Relaxed surfaces of GdCuBe2Hg16Se20 (P-4)

Miller indices refer to the conventional cell with roughly a = 9.5 Å, c = 12.0 Å. A slab's termination, or an adsorbate's site, needn't be the most stable one. Unless it was free, the lattice is the bulk crystal's, which may come from another functional.

A (101) slab (4 Be, 2 Cu, 2 Gd, 32 Hg and 40 Se atoms, net moment 14 μB), relaxed in r2SCAN+rVV10 with the first 34 atoms held:
80
Lattice="9.5064 0 0 0 15.353 0 0 0 29.8457" pbc="T T F"
Be 4.753 4.149 11.903
Hg 3.749 0.054 12.126
Se 1.773 13.655 12.291
Se 0.947 9.432 12.621
Hg 2.907 11.335 12.719
Se 0 5.384 12.877
Hg 2.061 7.031 13.144
Se 8.678 1.003 13.218
Hg 0.945 2.928 13.291
Se 7.733 12.629 13.592
Cu 0 14.2 13.776
Se 5.624 4.135 13.981
Se 6.393 8.436 14.175
Hg 8.423 10.181 14.267
Hg 7.446 6.027 14.416
Se 4.753 15.264 14.615
Hg 6.632 1.757 14.691
Se 3.935 10.938 15.155
Hg 5.757 12.877 15.334
Se 3.113 7.358 15.542
Be 4.753 8.898 15.648
Se 2.045 2.935 15.793
Hg 3.943 4.851 15.885
Se 0.828 14.16 16.002
Hg 2.874 0.416 16.392
Se 0 10.193 16.669
Hg 2.043 11.937 16.765
Se 8.559 6.079 16.873
Hg 1.083 7.854 17.218
Se 7.461 1.762 17.281
Gd 0 3.581 17.508
Se 5.571 8.894 17.747
Se 6.404 13.104 17.923
Hg 8.562 14.681 17.857
Se 3.788 1.261 7.576
Se 2.962 13.277 7.94
Se 2.021 8.929 8.288
Se 1.03 4.754 8.431
Be 4.235 14.815 8.708
Se 9.396 0.662 8.823
Hg 5.303 2.653 8.881
Hg 3.411 11.053 9.057
Se 8.525 11.975 9.117
Hg 1.782 2.373 9.311
Hg 2.517 6.642 9.406
Se 7.45 7.658 9.517
Hg 0.951 13.759 9.727
Gd 9.435 9.55 10.001
Hg 8.86 5.557 10.245
Se 5.63 14.758 10.379
Hg 7.777 1.174 10.743
Se 6.603 3.75 10.659
Se 4.884 10.585 11.134
Hg 6.877 12.406 11.073
Se 4.009 6.23 11.513
Hg 5.939 8.138 11.545
Se 3.086 2.631 11.709
Se 5.019 4.667 18.345
Hg 7.507 10.706 18.418
Se 3.891 0.342 18.838
Hg 6.825 6.829 18.809
Se 3.329 11.939 19.121
Hg 5.654 2.243 19.325
Hg 3.073 5.847 19.383
Be 4.751 13.7 19.421
Se 1.659 7.869 19.847
Hg 4.095 9.265 19.929
Hg 1.589 1.079 19.953
Se 1.166 3.619 20.07
Hg 1.106 11.497 20.19
Se 0.158 14.368 20.386
Cu 8.953 8.182 20.69
Se 8.478 10.45 20.899
Hg 8.239 4.206 21.05
Hg 7.514 0.013 21.257
Se 7.402 6.608 21.311
Se 5.26 13.961 21.554
Se 6.559 2.337 21.777
Hg 5.492 11.536 21.971
Se 5.08 9.151 22.279

A (101) slab (4 Be, 2 Cu, 2 Gd, 32 Hg and 40 Se atoms, net moment 14 μB), relaxed in r2SCAN+rVV10 with the first 35 atoms held:
80
Lattice="9.5064 0 0 0 15.353 0 0 0 30.1651" pbc="T T F"
Se 0.947 3.546 11.983
Hg 2.907 5.448 12.081
Se 0 14.851 12.239
Hg 2.061 1.145 12.506
Se 8.678 10.47 12.58
Hg 0.945 12.395 12.653
Se 7.733 6.743 12.954
Cu 0 8.314 13.138
Se 5.624 13.602 13.343
Se 6.393 2.549 13.537
Hg 8.423 4.295 13.629
Hg 7.446 0.141 13.778
Se 4.753 9.378 13.977
Hg 6.632 11.224 14.053
Se 3.935 5.052 14.517
Hg 5.757 6.991 14.696
Se 3.113 1.472 14.904
Be 4.753 3.012 15.01
Se 2.045 12.402 15.155
Hg 3.943 14.318 15.248
Se 0.828 8.274 15.364
Hg 2.874 9.883 15.754
Se 0 4.306 16.031
Hg 2.043 6.05 16.128
Se 8.559 0.193 16.236
Hg 1.083 1.968 16.58
Se 7.461 11.229 16.643
Gd 0 13.047 16.87
Se 5.571 3.008 17.109
Hg 8.562 8.795 17.219
Se 6.404 7.218 17.285
Hg 7.464 4.807 17.704
Se 4.753 14.187 17.769
Hg 6.599 0.732 18.062
Se 3.883 9.747 18.232
Se 1.821 2.634 7.59
Se 0.689 14.129 7.881
Se 9.405 10.171 8.302
Se 8.687 6.058 8.584
Se 7.351 1.762 8.864
Hg 3.446 3.9 8.883
Hg 2.395 0.195 9.009
Hg 1.474 11.968 9.201
Gd 9.38 3.543 9.393
Se 5.639 8.97 9.466
Hg 0.597 8.088 9.586
Se 6.249 13.126 9.662
Hg 8.315 14.702 9.721
Hg 7.47 10.845 10.123
Hg 6.999 7.001 10.397
Se 4.981 4.919 10.492
Se 4.059 0.406 10.896
Hg 6.042 2.418 10.942
Se 3.147 12.061 11.173
Be 4.811 13.627 11.23
Hg 4.03 9.444 11.37
Se 1.897 7.835 11.778
Hg 5.66 11.805 18.523
Se 3.121 6.154 18.561
Be 4.74 7.72 18.75
Se 1.878 1.768 19.078
Hg 3.817 3.571 19.072
Se 0.88 12.788 19.475
Hg 0.776 6.716 19.612
Hg 2.778 14.631 19.598
Se 0.219 9.242 19.714
Cu 9.345 2.409 19.916
Se 8.745 4.67 20.124
Hg 8.144 13.794 20.415
Se 7.632 0.968 20.505
Hg 2.986 10.412 20.509
Hg 7.395 8.976 20.563
Hg 6.384 5.319 20.941
Se 5.277 7.737 20.926
Se 6.501 11.87 21.07
Hg 5.127 1.278 21.562
Se 4.485 3.752 21.66
Be 4.617 12.583 21.942
Se 3.777 14.564 22.079
Se 3.2 11.24 22.789

A (100) slab (4 Be, 2 Cu, 2 Gd, 32 Hg and 40 Se atoms, net moment 14 μB), relaxed in r2SCAN+rVV10 with the first 48 atoms held:
80
Lattice="9.5064 0 0 0 12.0558 0 0 0 35.2391" pbc="T T F"
Se 0.828 7.375 12.37
Se 0.947 1.569 12.642
Hg 5.757 5.954 12.64
Hg 5.564 12.049 12.658
Hg 8.423 3.176 13.471
Hg 8.562 8.932 13.504
Se 3.935 4.32 13.7
Se 3.883 10.307 13.71
Hg 2.043 6.102 14.346
Hg 2.061 0.007 14.54
Se 6.393 1.749 14.48
Se 6.404 7.735 14.533
Be 4.753 3.024 15.35
Se 0 4.672 15.35
Be 4.753 9.032 15.35
Se 0 10.604 15.35
Hg 7.446 0.007 16.161
Se 3.113 1.749 16.221
Se 3.103 7.735 16.168
Hg 7.464 6.102 16.354
Se 5.571 4.32 17.001
Se 5.624 10.307 16.99
Hg 1.083 3.176 17.229
Hg 0.945 8.932 17.196
Hg 3.943 12.049 18.043
Se 8.559 1.569 18.058
Hg 3.749 5.954 18.061
Se 8.678 7.375 18.33
Hg 6.632 8.88 19.021
Hg 6.599 3.123 19.159
Se 2.045 10.487 19.156
Se 1.773 4.681 19.276
Gd 0 0 20.104
Se 4.753 1.452 20.104
Cu 0 6.028 20.104
Se 4.753 7.383 20.104
Se 7.733 4.681 20.932
Hg 2.907 3.123 21.048
Se 7.461 10.487 21.051
Hg 2.874 8.88 21.187
Se 0.828 7.375 21.877
Se 0.947 1.569 22.149
Hg 5.757 5.954 22.146
Hg 5.564 12.049 22.164
Hg 8.423 3.176 22.978
Hg 8.562 8.932 23.011
Se 3.935 4.32 23.206
Se 3.883 10.307 23.217
Hg 5.462 4.723 8.34
Se 8.581 7.057 8.551
Se 8.363 1.385 8.657
Hg 0.718 8.812 9.029
Hg 0.54 3.122 9.117
Se 2.306 10.596 9.639
Se 2.169 4.838 9.726
Hg 6.803 8.18 10.037
Hg 6.519 2.771 10.336
Se 4.561 1.165 10.483
Cu 0.178 5.998 10.462
Se 4.545 7.124 10.514
Gd 0.079 11.946 10.652
Se 7.81 4.711 11.446
Hg 3.056 3.077 11.52
Se 7.45 10.391 11.46
Hg 2.998 8.834 11.722
Se 6.463 7.745 23.922
Hg 1.791 11.944 24.017
Se 6.433 1.659 24.105
Hg 1.669 6.086 24.081
Be 4.467 2.618 24.4
Be 4.807 8.895 24.761
Se 9.269 4.488 25.139
Se 0.114 10.298 25.106
Hg 7.384 11.499 25.243
Hg 6.993 5.566 25.544
Se 2.894 1.882 25.677
Se 3.376 7.387 25.708
Hg 4.16 11.941 26.343
Se 5.625 9.987 26.579
Se 4.725 5.711 26.701

A (111) slab (4 Be, 2 Cu, 2 Gd, 32 Hg and 40 Se atoms, net moment 14 μB), relaxed in r2SCAN+rVV10 with the first 30 atoms held:
80
Lattice="13.4441 0 0 6.722 13.8032 0 0 0 27.6064" pbc="T T F"
Se 18.327 11.67 11.788
Hg 16.07 13.044 11.938
Hg 12.178 2.571 11.972
Se 0.668 0.79 12.077
Se 3.361 4.351 12.32
Hg 14.775 6.056 12.258
Se 5.946 7.596 12.704
Hg 17.368 9.414 12.745
Se 8.561 11.019 12.955
Cu 6.722 12.521 13.027
Hg 2.724 1.93 13.23
Se 4.977 0.496 13.345
Se 7.266 3.32 13.561
Se 10.083 6.887 13.734
Se 12.855 10.18 13.72
Hg 5.391 5.195 13.803
Hg 8.11 8.658 13.992
Hg 10.818 11.869 14.045
Se 15.189 13.726 14.373
Be 6.722 1.341 14.49
Se 11.328 2.99 14.521
Hg 9.199 4.624 14.797
Se 14.22 6.383 14.879
Hg 12.056 8.037 15.105
Se 16.805 9.7 15.303
Se 19.498 12.802 15.29
Hg 14.651 11.306 15.357
Hg 10.721 0.579 15.654
Se 2.116 2.234 15.877
Gd 13.444 3.983 15.963
Se 14.299 6.278 7.67
Se 16.14 10.059 7.94
Hg 16.804 7.672 8.194
Se 5.044 5.823 8.317
Se 1.801 3.15 8.458
Hg 13.116 8.017 8.908
Se 7.148 9.575 8.869
Be 14.045 4.766 9.176
Se 10.244 12.79 9.251
Hg 18.138 10.536 9.374
Se 6.111 2.123 9.486
Hg 2.006 0.958 9.717
Hg 4.086 3.726 9.693
Se 8.91 5.435 9.842
Gd 6.751 7.103 10.042
Hg 8.809 10.945 10.247
Se 11.688 9.287 10.504
Se 14.19 11.767 10.648
Se 10.208 1.435 10.698
Hg 12.393 13.634 10.68
Hg 8.156 2.989 10.828
Se 12.784 4.954 10.945
Hg 10.648 6.925 10.965
Se 15.306 8.46 11.417
Be 13.607 9.887 11.611
Hg 8.276 13.256 16.332
Se 5.023 6.064 16.385
Hg 3.875 3.879 16.501
Hg 16.052 7.491 16.464
Se 6.055 1.834 16.63
Se 7.242 8.534 16.609
Hg 5.378 10.618 16.715
Se 10.4 12.087 16.96
Hg 9.356 9.759 17.196
Se 8.42 4.998 17.397
Hg 12.896 13.27 17.443
Hg 8.382 2.262 17.648
Be 6.818 6.563 17.777
Se 11.613 8.359 17.774
Hg 10.693 5.957 17.968
Se 14.192 11.236 18.175
Se 10.464 1.075 18.369
Cu 13.777 8.885 18.385
Hg 16.458 12.366 18.627
Se 12.598 4.151 18.664
Hg 14.234 5.976 18.948
Se 15.74 7.905 19.123
Se 18.803 11.378 19.298
Hg 5.579 8.926 19.687
Se 6.389 6.645 19.868

A (001) slab (4 Be, 2 Cu, 2 Gd, 32 Hg and 40 Se atoms, net moment 14 μB), relaxed in r2SCAN+rVV10 with the first 30 atoms held:
80
Lattice="13.4441 0 0 0 13.4441 0 0 0 27.588" pbc="T T F"
Se 11.605 0.668 12.041
Se 3.361 3.361 12.049
Se 8.561 6.054 12.041
Se 4.883 7.39 12.041
Se 10.083 10.083 12.049
Se 1.839 12.776 12.041
Se 7.311 1.745 12.401
Se 12.855 4.977 12.401
Se 0.589 8.467 12.401
Se 6.133 11.699 12.401
Hg 2.798 1.267 13.545
Hg 3.924 5.455 13.545
Hg 9.52 7.989 13.545
Hg 10.646 12.178 13.545
Hg 12.056 2.724 13.598
Hg 8.11 3.998 13.598
Hg 5.334 9.446 13.598
Hg 1.388 10.721 13.598
Be 6.722 0 13.698
Be 0 6.722 13.698
Se 4.947 0.544 14.973
Se 1.775 6.178 14.973
Se 11.669 7.266 14.973
Se 8.497 12.9 14.973
Se 0.776 2.116 15.153
Se 5.946 4.606 15.153
Se 7.498 8.838 15.153
Se 12.668 11.328 15.153
Se 10.083 3.361 15.27
Se 3.361 10.083 15.27
Be 6.722 0 9.025
Se 4.804 0.666 8.988
Hg 12.071 2.549 8.986
Hg 4.112 5.474 8.952
Se 1.754 6.191 8.98
Se 11.69 7.253 8.98
Hg 9.332 7.97 8.952
Hg 1.373 10.895 8.986
Se 8.64 12.778 8.988
Se 9.785 3.425 9.149
Se 3.659 10.019 9.149
Se 0.932 1.777 9.217
Se 6.449 4.769 9.179
Se 6.995 8.675 9.179
Se 12.512 11.667 9.217
Hg 1.215 4.074 10.533
Hg 12.229 9.37 10.533
Cu 0 0 10.561
Hg 5.549 2.731 10.58
Cu 6.722 6.722 10.573
Hg 7.896 10.713 10.58
Hg 9.347 1.268 10.725
Hg 10.798 5.381 10.719
Hg 2.646 8.063 10.719
Hg 4.097 12.176 10.725
Gd 0 0 16.702
Hg 9.171 1.342 16.682
Hg 5.414 2.491 16.692
Hg 1.453 4.218 16.7
Hg 11.052 5.354 16.687
Gd 6.722 6.722 16.7
Hg 2.392 8.09 16.687
Hg 11.991 9.226 16.7
Hg 8.03 10.953 16.692
Hg 4.273 12.102 16.682
Se 3.545 3.673 18.314
Se 9.899 9.771 18.314
Se 11.417 0.972 18.375
Se 8.944 6.279 18.353
Se 4.5 7.165 18.353
Se 2.027 12.472 18.375
Hg 2.736 1.375 18.478
Se 7.26 1.673 18.527
Hg 8.089 3.983 18.532
Se 12.902 4.764 18.508
Be 0 6.722 18.473
Se 0.542 8.68 18.508
Hg 5.355 9.461 18.532
Se 6.184 11.772 18.527
Hg 10.708 12.069 18.478
